Relaxed structures from a DFT study of a Ge vacancy near the interface of pseudomorphic Si0.75Ge0.25 on Si(001)

They can include metastable forms and reference structures, such as a clean host or a free molecule. Learned potentials proposed many of the starting structures, and made any amorphous part.

A periodic cell (Ge59Si420, charge +1, net moment 1 μB), relaxed in HSE06:
479
Lattice="12.174 12.174 0 -12.174 12.174 0 0 0 32.9198" pbc="T T T"
Si -0.608 1.857 0.694
Ge -1.829 5.475 0.714
Si 1.832 6.684 0.709
Si -6.702 7.93 0.704
Si 5.47 7.929 0.703
Ge -3.052 9.136 0.71
Ge 9.122 9.139 0.712
Ge 0.633 10.307 0.688
Si -7.902 11.569 0.714
Si 4.273 11.566 0.713
Si -4.259 12.775 0.682
Si 7.918 12.775 0.687
Si -0.609 14.032 0.688
Si -9.136 15.207 0.712
Si 3.041 15.208 0.708
Si -5.495 16.466 0.685
Si 6.683 16.466 0.691
Ge -1.83 17.653 0.712
Si 1.832 18.861 0.706
Ge 0.632 22.485 0.689
Ge 0.016 0.027 2.09
Si -1.202 3.635 2.109
Si 2.407 4.85 2.064
Si -6.062 6.118 2.056
Si 6.107 6.114 2.051
Si -2.42 7.312 2.119
Si 1.235 8.479 2.109
Si -7.315 9.742 2.085
Si 4.86 9.741 2.086
Si -3.703 10.981 2.082
Si 8.474 10.982 2.09
Ge 0.017 12.201 2.082
Si -8.515 13.39 2.082
Si 3.665 13.392 2.076
Ge -4.864 14.621 2.077
Ge 7.316 14.622 2.083
Si -1.202 15.811 2.101
Si 2.41 17.028 2.056
Si -2.421 19.489 2.119
Si 1.235 20.656 2.107
Ge 4.252 5.502 3.441
Si -4.256 6.718 3.443
Ge 4.253 17.676 3.435
Si -4.265 18.894 3.434
Si -3.005 3.034 3.484
Si 0.605 4.278 3.466
Si -0.589 7.892 3.476
Si -9.13 9.142 3.466
Si 3.046 9.136 3.466
Si -5.501 10.357 3.46
Si 6.672 10.355 3.463
Ge -1.867 11.57 3.49
Ge 10.308 11.573 3.503
Si -10.307 12.786 3.474
Si 1.87 12.785 3.462
Si -6.703 13.976 3.461
Si 5.475 13.971 3.459
Si -3.011 15.21 3.47
Si 0.606 16.455 3.454
Si -0.589 20.074 3.475
Si 3.614 7.323 4.849
Si -4.875 8.528 4.796
Si 7.294 8.52 4.795
Si -1.195 9.712 4.822
Si -9.706 10.974 4.831
Si 2.477 10.977 4.82
Si -6.089 12.179 4.835
Si 6.094 12.18 4.84
Ge -3.641 17.061 4.846
Si 3.616 19.5 4.838
Si -1.197 21.884 4.833
Ge 1.211 2.436 4.877
Ge -3.636 4.885 4.861
Si 0.007 6.081 4.864
Si -2.452 13.424 4.883
Si 9.724 13.423 4.903
Ge 1.217 14.613 4.859
Ge -7.304 15.801 4.882
Ge 4.878 15.803 4.871
Si 0.012 18.258 4.851
Si 1.823 6.688 6.232
Ge -6.688 7.885 6.209
Ge 5.48 7.889 6.22
Ge -3.024 9.086 6.211
Ge 0.627 10.366 6.213
Si -7.909 11.623 6.206
Si 4.266 11.618 6.202
Si -4.285 12.827 6.214
Si 7.889 12.817 6.228
Si -1.789 17.649 6.24
Si 1.828 18.861 6.221
Ge -3.036 21.254 6.207
Ge 0.622 22.539 6.236
Si -0.638 1.83 6.285
Si 3.032 3.057 6.295
Si -1.786 5.473 6.265
Si -0.638 14.005 6.255
Si 3.038 15.225 6.276
Si -5.461 16.442 6.266
Si 6.711 16.427 6.268
Si 2.427 4.885 7.633
Si -2.449 7.258 7.636
Si 1.209 8.507 7.589
Ge -7.29 9.79 7.601
Ge 4.877 9.795 7.615
Ge -3.646 10.998 7.616
Ge 8.542 10.976 7.619
Si 0.015 12.212 7.62
Si -8.517 13.403 7.625
Si 3.663 13.408 7.612
Si -4.881 14.611 7.612
Si 7.305 14.614 7.625
Si -1.202 15.835 7.614
Si 2.444 17.052 7.609
Si -6.091 18.229 7.643
Si 6.082 18.225 7.63
Si -2.448 19.419 7.623
Si 1.212 20.663 7.594
Si 0.002 0.028 7.655
Si -1.216 3.657 7.652
Si 0.613 4.281 9.014
Si 4.255 5.456 9
Si -4.271 6.646 8.982
Ge -0.615 7.937 9.02
Ge 2.991 9.164 9.02
Si -5.455 10.354 9.014
Si 6.716 10.352 9.012
Si -1.755 11.579 9.028
Si 10.38 11.566 9.035
Si -10.337 12.813 9
Si 1.832 12.816 8.98
Si -6.696 14.047 8.989
Si 5.477 14.025 8.983
Si -3.036 15.242 8.977
Si 9.124 15.2 9.005
Si 0.622 16.441 8.98
Si 4.261 17.614 8.991
Si -4.257 18.817 8.988
Ge -0.618 20.069 9.02
Ge 3.011 21.317 9.011
Si -2.548 13.37 10.284
Si 1.221 14.628 10.322
Si 1.251 2.464 10.366
Si -3.7 4.836 10.359
Si 0.02 6.094 10.397
Ge 3.649 7.285 10.42
Ge -4.859 8.499 10.388
Ge 7.323 8.495 10.385
Si -1.222 9.788 10.439
Si -9.784 10.995 10.376
Si 2.354 11.023 10.386
Ge -6.038 12.215 10.366
Ge 6.117 12.198 10.384
Si 9.732 13.378 10.374
Si -7.315 15.832 10.393
Si 4.843 15.806 10.379
Si -3.682 17.004 10.372
Si 0.034 18.211 10.393
Ge 3.659 19.435 10.415
Si -1.209 21.921 10.419
Ge -1.865 5.511 11.741
Ge -0.584 1.795 11.751
Si 3.029 3.093 11.768
Si 1.776 6.763 11.805
Si -6.677 7.867 11.804
Si 5.499 7.874 11.802
Si -3.042 9.17 11.791
Si 0.53 10.575 11.792
Ge -7.941 11.599 11.78
Ge 4.213 11.588 11.768
Si -4.199 12.816 11.842
Si 7.963 12.765 11.795
Si 3 15.212 11.755
Si -5.489 16.427 11.761
Si 6.674 16.409 11.757
Ge -1.774 17.441 11.752
Si 1.811 18.83 11.799
Si -3.001 21.244 11.786
Si 0.621 22.512 11.776
Si -2.485 7.342 13.147
Si 1.188 8.664 13.122
Si 7.323 14.603 13.127
Ge -1.094 15.359 13.105
Si -2.432 19.369 13.135
Si 1.242 20.685 13.123
Ge -1.223 3.66 13.18
Si 2.425 4.923 13.151
Ge -7.297 9.713 13.191
Ge 4.873 9.717 13.185
Si 8.548 10.911 13.152
Si -3.644 10.966 13.182
Si -0.135 12.484 13.166
Si -8.575 13.442 13.154
Si 3.593 13.421 13.152
Si -4.859 14.64 13.154
Si 2.441 17.018 13.152
Si -6.08 18.234 13.163
Si 6.092 18.221 13.161
Si 0.011 24.302 13.165
Si 0.642 4.27 14.523
Si 4.255 5.49 14.528
Si -4.275 6.699 14.531
Ge -0.629 7.972 14.51
Si 3 9.131 14.549
Si 6.736 10.343 14.55
Si 10.355 11.536 14.516
Si -1.835 11.605 14.537
Si -10.351 12.747 14.522
Si 1.787 12.797 14.512
Ge -6.71 14.006 14.541
Ge 5.471 13.998 14.527
Si -3.042 15.188 14.532
Si 9.087 15.24 14.54
Si 0.642 16.34 14.49
Si 4.259 17.638 14.529
Si -4.255 18.846 14.523
Ge -0.617 20.087 14.504
Si -5.452 10.359 14.566
Si 3.014 21.273 14.556
Ge 1.227 2.423 15.917
Si -3.663 4.885 15.909
Ge 0.016 6.087 15.926
Si 3.645 7.309 15.899
Si -4.867 8.519 15.908
Si 7.32 8.505 15.895
Si -1.229 9.793 15.924
Si -9.75 10.937 15.902
Si 2.398 10.962 15.886
Si 6.083 12.143 15.918
Si -6.103 12.151 15.937
Ge 9.714 13.382 15.906
Si 4.876 15.85 15.928
Si -7.311 15.865 15.924
Si -3.635 17.035 15.889
Ge 0 18.191 15.894
Si 3.655 19.457 15.903
Si -1.232 21.923 15.918
Ge -2.498 13.381 15.976
Ge 1.254 14.596 15.974
Si -0.621 1.824 17.31
Si -1.851 5.471 17.291
Si 1.862 6.707 17.307
Si -6.698 7.912 17.267
Si 5.481 7.916 17.253
Si -3.052 9.142 17.276
Si 0.6 10.366 17.283
Si -7.935 11.549 17.278
Si 4.237 11.563 17.255
Si -4.331 12.758 17.349
Si 7.874 12.763 17.303
Si -0.623 13.999 17.334
Si -9.102 15.228 17.303
Si 3.101 15.23 17.334
Si -5.467 16.435 17.263
Si 6.7 16.447 17.282
Si -1.849 17.623 17.296
Si 1.855 18.84 17.284
Si -3.047 21.294 17.276
Si 0.6 22.517 17.271
Si -6.088 6.095 18.644
Si 6.092 6.091 18.624
Si -2.436 7.312 18.638
Si 1.219 8.534 18.644
Si -7.315 9.729 18.64
Si 4.858 9.737 18.622
Si 8.511 10.941 18.647
Si -8.52 13.384 18.645
Si 7.297 14.611 18.644
Si -2.437 19.471 18.639
Si 1.213 20.681 18.624
Si -0.006 24.338 18.647
Si -1.228 3.654 18.655
Si 2.442 4.871 18.66
Si -3.672 10.937 18.672
Si -0.005 12.171 18.67
Si 3.669 13.377 18.655
Si -4.893 14.619 18.661
Si -1.23 15.823 18.676
Si 2.447 17.043 18.674
Si 0.605 4.264 20.008
Si 4.273 5.479 20.005
Si -4.263 6.703 20.005
Si -0.609 7.915 20.001
Si 3.045 9.135 20.003
Si -5.497 10.332 20.021
Si 6.681 10.341 20
Si -1.837 11.557 20.019
Si 10.34 11.556 20.004
Si -10.352 12.78 20.003
Si 1.831 12.783 20.013
Si -6.709 13.999 20.021
Si 5.485 13.995 20.018
Si -3.06 15.212 20.022
Si 9.122 15.213 20.01
Si 0.608 16.436 20.019
Si 4.271 17.658 20.022
Si -4.266 18.87 20
Si -0.608 20.079 19.997
Si 3.034 21.294 19.998
Si 1.212 2.434 21.364
Si -3.656 4.872 21.364
Si -0.001 6.09 21.366
Si 3.654 7.306 21.362
Si -4.877 8.515 21.379
Si 7.296 8.519 21.363
Si -1.221 9.733 21.372
Si -9.744 10.951 21.36
Si 2.439 10.957 21.371
Si -6.092 12.17 21.372
Si 6.091 12.167 21.37
Si -2.444 13.385 21.376
Si 9.735 13.385 21.366
Si 1.217 14.607 21.373
Si -7.311 15.828 21.375
Si 4.871 15.824 21.373
Si -3.662 17.046 21.37
Si -0.002 18.263 21.372
Si 3.649 19.481 21.374
Si -1.22 21.905 21.361
Si -0.613 1.824 22.724
Si 3.035 3.046 22.728
Si -1.829 5.478 22.724
Si 1.826 6.697 22.724
Si -6.701 7.91 22.738
Si 5.475 7.912 22.729
Si -3.047 9.127 22.733
Si 9.126 9.127 22.723
Si 0.608 10.347 22.728
Si -7.921 11.562 22.727
Si 4.263 11.566 22.731
Si -4.267 12.776 22.735
Si 7.915 12.775 22.731
Si -0.612 13.998 22.729
Si 3.042 15.219 22.732
Si -5.483 16.434 22.733
Si 6.697 16.434 22.731
Si -1.831 17.652 22.727
Si 1.823 18.871 22.732
Si 0.604 22.519 22.723
Si -1.22 3.651 24.085
Si 2.429 4.872 24.087
Si 6.083 6.087 24.09
Si -2.437 7.3 24.09
Si 1.217 8.522 24.087
Si -7.307 9.74 24.091
Si 4.87 9.739 24.088
Si -3.654 10.953 24.095
Si 8.523 10.952 24.09
Si -0.002 12.173 24.089
Si 12.171 12.173 24.085
Si -8.528 13.391 24.085
Si 3.652 13.392 24.089
Si -4.872 14.606 24.09
Si 7.305 14.605 24.087
Si -1.221 15.826 24.088
Si 2.432 17.044 24.091
Si 6.084 18.257 24.093
Si -2.439 19.477 24.087
Si 1.214 20.698 24.089
Si 0.604 4.263 25.447
Si 4.256 5.478 25.447
Si -0.61 7.912 25.448
Si -9.134 9.133 25.449
Si 3.043 9.132 25.447
Si 6.696 10.345 25.449
Si 10.348 11.565 25.45
Si -10.352 12.785 25.446
Si 1.824 12.785 25.448
Si -6.701 13.998 25.446
Si 5.478 13.999 25.448
Si -3.046 15.215 25.449
Si 9.13 15.215 25.448
Si 0.605 16.436 25.449
Si -4.262 18.868 25.449
Si -0.613 20.088 25.448
Si -4.262 6.692 25.451
Si -5.481 10.346 25.452
Si -1.827 11.565 25.452
Si 4.258 17.65 25.451
Si 1.216 2.438 26.808
Si -3.655 4.864 26.81
Si -0.003 6.087 26.81
Si 3.65 7.305 26.805
Si -4.869 8.519 26.809
Si 7.306 8.52 26.808
Si -1.217 9.739 26.809
Si -9.74 10.961 26.807
Si 2.435 10.959 26.807
Si -6.091 12.174 26.809
Si 6.086 12.173 26.808
Si -2.435 13.392 26.813
Si 9.74 13.391 26.811
Si 1.217 14.612 26.81
Si -7.307 15.825 26.805
Si 4.869 15.824 26.808
Si -3.656 17.04 26.809
Si -0.003 18.262 26.81
Si 3.65 19.48 26.805
Si -1.217 21.914 26.81
Si -0.608 1.83 28.172
Si 3.043 3.046 28.167
Si -1.83 5.474 28.169
Si 1.826 6.699 28.167
Si -6.696 7.91 28.163
Si 5.478 7.91 28.163
Si -3.044 9.132 28.17
Si 9.13 9.133 28.17
Si 0.611 10.349 28.167
Si -7.917 11.568 28.17
Si 4.259 11.568 28.17
Si -4.266 12.783 28.169
Si 7.91 12.783 28.168
Si -0.607 14.004 28.172
Si 3.045 15.219 28.169
Si -5.484 16.432 28.168
Si 6.692 16.431 28.17
Si -1.83 17.649 28.168
Si 1.826 18.873 28.167
Si 0.611 22.524 28.168
Si -1.217 3.654 29.538
Si 2.436 4.874 29.526
Si 6.078 6.084 29.526
Si -2.44 7.301 29.524
Si 1.222 8.525 29.527
Si -7.302 9.736 29.52
Si 4.873 9.736 29.52
Si -3.653 10.96 29.53
Si 8.522 10.961 29.531
Si -12.168 12.177 29.527
Si 0.006 12.176 29.526
Si -8.522 13.397 29.531
Si 3.654 13.396 29.533
Si -4.876 14.607 29.531
Si 7.3 14.605 29.532
Si -1.218 15.829 29.537
Si 2.437 17.048 29.526
Si 6.079 18.258 29.526
Si -2.44 19.476 29.524
Si 1.222 20.7 29.528
Si 0.617 4.266 30.891
Si 4.255 5.481 30.896
Si -4.271 6.697 30.881
Si -0.609 7.908 30.875
Si -9.118 9.127 30.887
Si 3.055 9.126 30.886
Si -5.483 10.351 30.885
Si 6.692 10.351 30.886
Si -1.821 11.575 30.883
Si 10.353 11.576 30.884
Si -10.345 12.786 30.893
Si 1.83 12.784 30.892
Si -6.701 14.003 30.9
Si 5.476 14.003 30.902
Si -3.05 15.215 30.89
Si 9.125 15.213 30.892
Si 0.617 16.441 30.89
Si 4.257 17.655 30.897
Si -4.272 18.872 30.88
Si -0.61 20.084 30.875
Si -3.678 4.868 32.236
Si 0.022 6.098 32.245
Si -4.899 8.517 32.238
Si 7.275 8.517 32.239
Si -1.219 9.736 32.216
Si -9.697 10.963 32.238
Si 2.478 10.961 32.237
Si -3.68 17.043 32.234
Si 0.021 18.275 32.242
Si -1.219 21.912 32.217
Si 1.221 2.439 32.255
Si 3.65 7.305 32.264
Si -6.088 12.173 32.254
Si 6.089 12.173 32.258
Si -2.43 13.394 32.255
Si 9.746 13.394 32.259
Si 1.223 14.614 32.251
Si -7.319 15.829 32.262
Si 4.86 15.831 32.263
Si 3.652 19.48 32.264

A periodic cell (Ge59Si420), relaxed in HSE06:
479
Lattice="12.174 12.174 0 -12.174 12.174 0 0 0 32.9198" pbc="T T T"
Si -0.61 1.856 0.697
Ge -1.832 5.469 0.714
Si 1.831 6.68 0.709
Si -6.705 7.928 0.707
Si 5.468 7.928 0.696
Ge -3.054 9.132 0.711
Ge 9.118 9.143 0.713
Ge 0.632 10.304 0.687
Si -7.905 11.567 0.719
Si 4.272 11.565 0.711
Si -4.262 12.772 0.682
Si 7.916 12.775 0.69
Si -0.61 14.03 0.688
Si -9.138 15.206 0.715
Si 3.04 15.208 0.707
Si -5.498 16.465 0.684
Si 6.68 16.464 0.694
Ge -1.833 17.655 0.71
Si 1.831 18.863 0.705
Ge 0.631 22.49 0.689
Si 6.1 6.115 2.047
Ge 0.012 0.029 2.095
Si -1.203 3.632 2.115
Si 2.407 4.848 2.068
Si -6.065 6.116 2.058
Si -2.426 7.303 2.117
Si 1.234 8.474 2.107
Si -7.318 9.738 2.091
Si 4.862 9.737 2.081
Si -3.708 10.977 2.082
Si 8.469 10.984 2.096
Ge 0.014 12.197 2.08
Si -8.518 13.39 2.086
Si 3.664 13.391 2.073
Ge -4.868 14.619 2.075
Ge 7.314 14.62 2.088
Si -1.205 15.812 2.098
Si 2.41 17.03 2.054
Si -2.425 19.491 2.118
Si 1.235 20.661 2.103
Ge 4.253 5.496 3.446
Si -4.261 6.716 3.447
Si 0.605 16.457 3.447
Ge 4.249 17.678 3.44
Si -4.275 18.899 3.427
Si -3.008 3.034 3.491
Si 0.605 4.273 3.472
Si -0.594 7.88 3.468
Si -9.134 9.137 3.474
Si 3.051 9.127 3.458
Si -5.505 10.351 3.464
Si 6.664 10.358 3.469
Ge -1.87 11.566 3.486
Ge 10.303 11.576 3.509
Si -10.31 12.783 3.481
Si 1.87 12.782 3.455
Si -6.705 13.973 3.463
Si 5.47 13.97 3.462
Si -3.014 15.21 3.465
Si -0.59 20.084 3.466
Si -4.876 8.522 4.804
Si 7.288 8.522 4.798
Si -1.207 9.695 4.808
Si -9.706 10.972 4.838
Si 2.481 10.967 4.804
Si -6.088 12.176 4.836
Ge 1.211 14.611 4.848
Ge -3.654 17.066 4.832
Si 0.013 18.269 4.835
Si -1.199 21.886 4.836
Ge 1.213 2.433 4.889
Ge -3.64 4.886 4.869
Si 0.005 6.077 4.867
Si 3.615 7.318 4.851
Si 6.079 12.181 4.851
Si -2.456 13.422 4.875
Si 9.717 13.425 4.913
Ge -7.296 15.799 4.89
Ge 4.873 15.803 4.873
Si 3.611 19.496 4.853
Si 1.825 6.68 6.234
Ge -6.693 7.887 6.223
Ge 5.479 7.886 6.228
Ge -3.03 9.093 6.217
Ge 0.631 10.337 6.172
Si -7.907 11.619 6.209
Si 4.247 11.618 6.213
Si -4.286 12.821 6.208
Si 7.876 12.82 6.238
Si -0.64 14.002 6.243
Si -1.799 17.674 6.2
Si 1.817 18.851 6.232
Ge -3.042 21.258 6.209
Ge 0.62 22.535 6.242
Si -0.641 1.828 6.294
Si 3.04 3.049 6.304
Si -1.789 5.475 6.272
Si 3.029 15.223 6.269
Si -5.451 16.432 6.275
Si 6.703 16.429 6.273
Si 2.431 4.879 7.637
Si -2.454 7.261 7.642
Si 1.204 8.5 7.584
Ge -7.277 9.799 7.618
Ge 4.868 9.793 7.622
Ge -3.619 11.01 7.619
Ge 8.537 10.979 7.625
Si 0.012 12.166 7.563
Si -8.495 13.4 7.638
Si 3.627 13.41 7.622
Si -4.843 14.609 7.62
Si 7.281 14.616 7.637
Si -1.226 15.867 7.558
Si 2.419 17.032 7.619
Si -6.083 18.223 7.648
Si 6.066 18.218 7.643
Si -2.449 19.421 7.617
Si 1.211 20.66 7.603
Si 0.007 0.027 7.663
Si -1.224 3.657 7.66
Si 0.61 4.283 9.018
Si 4.261 5.453 9.005
Si -4.282 6.648 8.987
Ge -0.621 7.953 9.026
Ge 2.976 9.168 9.026
Si -5.433 10.378 9.014
Si 6.711 10.35 9.017
Si -1.749 11.626 9.001
Si 10.38 11.564 9.039
Si -10.324 12.813 9.002
Si 1.771 12.814 8.959
Si -6.661 14.04 8.991
Si 5.441 14.023 8.99
Si -2.987 15.205 8.962
Si 9.109 15.199 9.01
Si 0.576 16.409 8.96
Si 4.235 17.598 8.997
Si -4.244 18.803 8.994
Ge -0.62 20.057 9.024
Ge 3.017 21.319 9.013
Si -1.965 13.563 10.326
Si 0.788 14.484 10.306
Si 1.258 2.466 10.367
Si -3.755 4.823 10.363
Si 0 6.097 10.397
Ge 3.642 7.285 10.419
Ge -4.852 8.513 10.388
Ge 7.331 8.488 10.385
Si -1.219 9.831 10.422
Si -9.734 11.009 10.384
Si 2.325 11.036 10.381
Ge 6.1 12.196 10.387
Ge -5.876 12.268 10.393
Si 9.727 13.377 10.376
Si -7.293 15.827 10.393
Si 4.697 15.759 10.395
Si -3.646 16.976 10.357
Si 0.023 18.186 10.39
Ge 3.653 19.431 10.418
Si -1.194 21.92 10.422
Ge -0.583 1.796 11.748
Ge -1.898 5.508 11.735
Si 2.752 15.131 11.718
Si 6.586 16.382 11.746
Si 3.043 3.096 11.764
Si 1.762 6.771 11.807
Si -6.675 7.87 11.798
Si 5.5 7.872 11.801
Si -3.028 9.193 11.784
Si 0.51 10.62 11.813
Ge -7.849 11.629 11.755
Ge 4.189 11.589 11.766
Si 7.953 12.762 11.793
Si -3.917 12.911 11.754
Si -5.458 16.421 11.755
Ge -1.759 17.395 11.778
Si 1.798 18.817 11.795
Si -2.989 21.236 11.789
Si 0.649 22.518 11.769
Si 2.428 4.927 13.145
Si -2.489 7.354 13.137
Si 1.179 8.686 13.12
Si 8.549 10.907 13.149
Si -3.597 11.024 13.149
Si -8.544 13.442 13.143
Si 3.538 13.421 13.144
Si -4.781 14.626 13.122
Si 7.301 14.602 13.12
Si 2.401 16.988 13.142
Si -2.42 19.351 13.134
Si 1.248 20.683 13.118
Ge -1.229 3.663 13.173
Ge -7.277 9.727 13.18
Ge 4.867 9.718 13.18
Si -0.136 12.54 13.237
Ge -1.063 15.339 13.213
Si -6.068 18.228 13.155
Si 6.077 18.216 13.154
Si 0.022 24.303 13.16
Si 0.643 4.271 14.515
Si 4.264 5.488 14.52
Si -4.28 6.7 14.517
Ge -0.632 7.973 14.509
Si 6.732 10.346 14.545
Si -5.418 10.386 14.532
Si 10.36 11.54 14.51
Si -10.331 12.748 14.508
Ge -6.66 14.005 14.507
Ge 5.438 14.002 14.507
Si 9.075 15.244 14.528
Si 4.239 17.622 14.507
Si -4.25 18.848 14.525
Ge -0.612 20.09 14.505
Si 3.026 21.278 14.542
Si 2.998 9.13 14.55
Si -1.821 11.598 14.57
Si 1.79 12.78 14.562
Si -3.039 15.206 14.575
Si 0.643 16.364 14.552
Ge 1.236 2.421 15.904
Si -3.664 4.891 15.9
Ge 0.019 6.088 15.92
Si 3.65 7.305 15.894
Si -4.857 8.535 15.884
Si 7.321 8.509 15.892
Si -1.224 9.785 15.941
Si -9.743 10.937 15.893
Si 2.408 10.949 15.912
Si 6.07 12.149 15.905
Si -6.09 12.154 15.925
Ge 9.712 13.387 15.895
Si -7.288 15.857 15.903
Si 4.87 15.851 15.923
Si -3.635 17.05 15.913
Ge 0.005 18.215 15.927
Si 3.653 19.453 15.886
Si -1.23 21.926 15.914
Ge -2.498 13.38 15.997
Ge 1.269 14.6 16.005
Si -6.692 7.917 17.243
Si -0.618 1.826 17.298
Si -1.849 5.471 17.285
Si 1.866 6.704 17.304
Si 5.483 7.917 17.252
Si -3.052 9.136 17.278
Si 9.127 9.125 17.273
Si 0.604 10.356 17.299
Si -7.926 11.55 17.265
Si 4.245 11.559 17.267
Si 7.868 12.769 17.29
Si -0.619 14.001 17.349
Si -9.087 15.225 17.285
Si -5.468 16.44 17.271
Si 6.699 16.451 17.273
Si -1.848 17.637 17.315
Si 1.865 18.857 17.295
Si 0.605 22.522 17.265
Si -4.332 12.756 17.359
Si 3.112 15.234 17.353
Si -1.224 3.654 18.647
Si 2.451 4.866 18.649
Si -6.085 6.102 18.631
Si 6.09 6.094 18.629
Si -2.436 7.309 18.638
Si -7.311 9.728 18.628
Si 4.866 9.734 18.628
Si 8.508 10.948 18.64
Si 12.17 12.168 18.64
Si -8.514 13.384 18.636
Si 7.298 14.615 18.637
Si -2.437 19.483 18.649
Si 1.22 20.693 18.63
Si 1.225 8.526 18.651
Si -3.672 10.932 18.675
Si -0.002 12.169 18.678
Si 3.677 13.377 18.665
Si -4.893 14.62 18.666
Si -1.227 15.828 18.685
Si 2.454 17.052 18.681
Si 0.611 4.262 19.999
Si 4.272 5.48 20.006
Si -4.262 6.701 20.002
Si -0.608 7.91 20.002
Si 3.05 9.133 20.008
Si -5.498 10.328 20.019
Si 6.687 10.342 20.003
Si -1.836 11.554 20.021
Si 10.341 11.56 19.997
Si -10.348 12.783 19.995
Si 1.835 12.783 20.018
Si -6.709 14 20.021
Si 5.493 13.997 20.021
Si -3.059 15.214 20.026
Si 9.125 15.214 20.003
Si 0.612 16.441 20.023
Si 4.279 17.667 20.022
Si -4.267 18.874 20.005
Si -0.604 20.087 20
Si 3.042 21.303 19.998
Si 1.216 2.434 21.359
Si -3.655 4.87 21.36
Si 0.002 6.085 21.363
Si 3.655 7.305 21.366
Si -4.877 8.513 21.378
Si 7.298 8.521 21.368
Si -1.219 9.73 21.373
Si -9.739 10.958 21.358
Si 2.442 10.956 21.374
Si -6.092 12.168 21.37
Si 6.096 12.168 21.373
Si -2.443 13.385 21.377
Si 9.737 13.386 21.361
Si 1.221 14.61 21.375
Si -7.311 15.829 21.375
Si 4.876 15.829 21.372
Si -3.661 17.048 21.372
Si 0.001 18.268 21.374
Si 3.654 19.487 21.374
Si -1.219 21.912 21.361
Si -0.61 1.825 22.72
Si 3.035 3.047 22.728
Si -1.827 5.476 22.721
Si 1.826 6.697 22.724
Si -6.699 7.912 22.74
Si 5.477 7.912 22.731
Si -3.046 9.125 22.733
Si 9.13 9.129 22.725
Si 0.61 10.346 22.729
Si -7.918 11.565 22.728
Si 4.266 11.567 22.732
Si -4.267 12.775 22.734
Si 7.919 12.776 22.732
Si -0.61 13.999 22.729
Si 3.047 15.222 22.731
Si -5.482 16.434 22.734
Si 6.7 16.434 22.731
Si -1.829 17.654 22.728
Si 1.827 18.875 22.732
Si 0.608 22.524 22.721
Si -0.001 0.001 24.084
Si -1.219 3.651 24.083
Si 2.429 4.872 24.088
Si 6.084 6.087 24.092
Si -2.436 7.298 24.088
Si 1.217 8.521 24.088
Si -7.306 9.743 24.092
Si 4.871 9.739 24.09
Si -3.653 10.952 24.094
Si 8.526 10.953 24.092
Si -0.001 12.173 24.089
Si -8.526 13.394 24.086
Si 3.654 13.394 24.089
Si -4.872 14.606 24.09
Si 7.307 14.605 24.088
Si -1.219 15.827 24.088
Si 2.434 17.046 24.09
Si 6.086 18.257 24.094
Si -2.436 19.479 24.088
Si 1.216 20.701 24.088
Si -3.042 3.04 25.448
Si 0.604 4.263 25.447
Si 4.257 5.478 25.448
Si -0.611 7.912 25.448
Si -9.133 9.135 25.449
Si 3.043 9.132 25.448
Si 6.697 10.346 25.45
Si -10.351 12.786 25.446
Si 1.825 12.786 25.448
Si -6.7 13.999 25.447
Si 5.48 13.999 25.448
Si -3.045 15.215 25.449
Si 0.607 16.437 25.448
Si -4.261 18.868 25.45
Si -0.61 20.089 25.448
Si -4.26 6.692 25.451
Si -5.48 10.347 25.453
Si -1.827 11.566 25.452
Si 10.351 11.566 25.45
Si 4.26 17.65 25.451
Si 1.215 2.439 26.808
Si -3.655 4.864 26.81
Si -0.004 6.087 26.811
Si 3.65 7.305 26.805
Si -4.868 8.519 26.808
Si 7.306 8.52 26.809
Si -1.218 9.738 26.809
Si -9.74 10.962 26.807
Si 2.435 10.96 26.807
Si -6.09 12.175 26.809
Si 6.086 12.172 26.808
Si -2.435 13.392 26.813
Si 9.741 13.391 26.812
Si 1.217 14.612 26.809
Si -7.307 15.826 26.806
Si 4.869 15.823 26.808
Si -3.655 17.04 26.809
Si -0.001 18.263 26.809
Si 3.65 19.48 26.805
Si -1.215 21.914 26.811
Si -0.607 1.83 28.172
Si 3.043 3.046 28.167
Si -1.83 5.473 28.17
Si 1.825 6.698 28.166
Si -6.696 7.91 28.163
Si 5.478 7.91 28.162
Si -3.044 9.132 28.171
Si 9.131 9.133 28.17
Si 0.61 10.349 28.166
Si -7.917 11.569 28.171
Si 4.259 11.567 28.17
Si -4.266 12.783 28.17
Si 7.91 12.782 28.168
Si -0.607 14.004 28.172
Si 3.045 15.219 28.169
Si -5.483 16.431 28.169
Si 6.692 16.43 28.17
Si -1.829 17.649 28.168
Si 1.827 18.874 28.168
Si 0.612 22.525 28.169
Si 0.006 0.004 29.528
Si -1.219 3.653 29.538
Si 2.435 4.873 29.526
Si 6.077 6.084 29.526
Si -2.442 7.3 29.525
Si 1.219 8.525 29.526
Si -7.302 9.736 29.52
Si 4.872 9.735 29.52
Si -3.654 10.96 29.531
Si 8.522 10.961 29.53
Si 0.005 12.176 29.527
Si -8.523 13.398 29.531
Si 3.653 13.395 29.533
Si -4.877 14.606 29.532
Si 7.299 14.604 29.532
Si -1.218 15.828 29.537
Si 2.437 17.048 29.527
Si 6.079 18.257 29.526
Si -2.439 19.476 29.523
Si 1.222 20.701 29.529
Si 0.615 4.264 30.891
Si 4.254 5.48 30.896
Si -4.273 6.695 30.883
Si -0.611 7.906 30.876
Si -9.119 9.128 30.888
Si 3.053 9.125 30.884
Si -5.485 10.35 30.886
Si 6.691 10.351 30.885
Si -1.823 11.573 30.884
Si 10.352 11.576 30.885
Si -10.345 12.787 30.894
Si 1.828 12.784 30.892
Si -6.702 14.002 30.901
Si 5.476 14.002 30.902
Si -3.051 15.214 30.891
Si 9.123 15.211 30.892
Si 0.616 16.441 30.89
Si 4.257 17.655 30.897
Si -4.272 18.872 30.878
Si -0.61 20.085 30.876
Si -3.681 4.864 32.236
Si 0.019 6.096 32.246
Si -4.902 8.515 32.239
Si 7.276 8.517 32.236
Si -1.221 9.733 32.217
Si -9.697 10.965 32.238
Si 2.476 10.96 32.236
Si -3.682 17.043 32.233
Si 0.02 18.276 32.242
Si -1.221 21.913 32.219
Si 1.219 2.439 32.257
Si 3.647 7.304 32.262
Si -6.091 12.171 32.256
Si 6.089 12.172 32.257
Si -2.432 13.392 32.256
Si 9.744 13.393 32.261
Si 1.221 14.613 32.252
Si -7.322 15.828 32.263
Si 4.859 15.83 32.263
Si 3.651 19.48 32.264
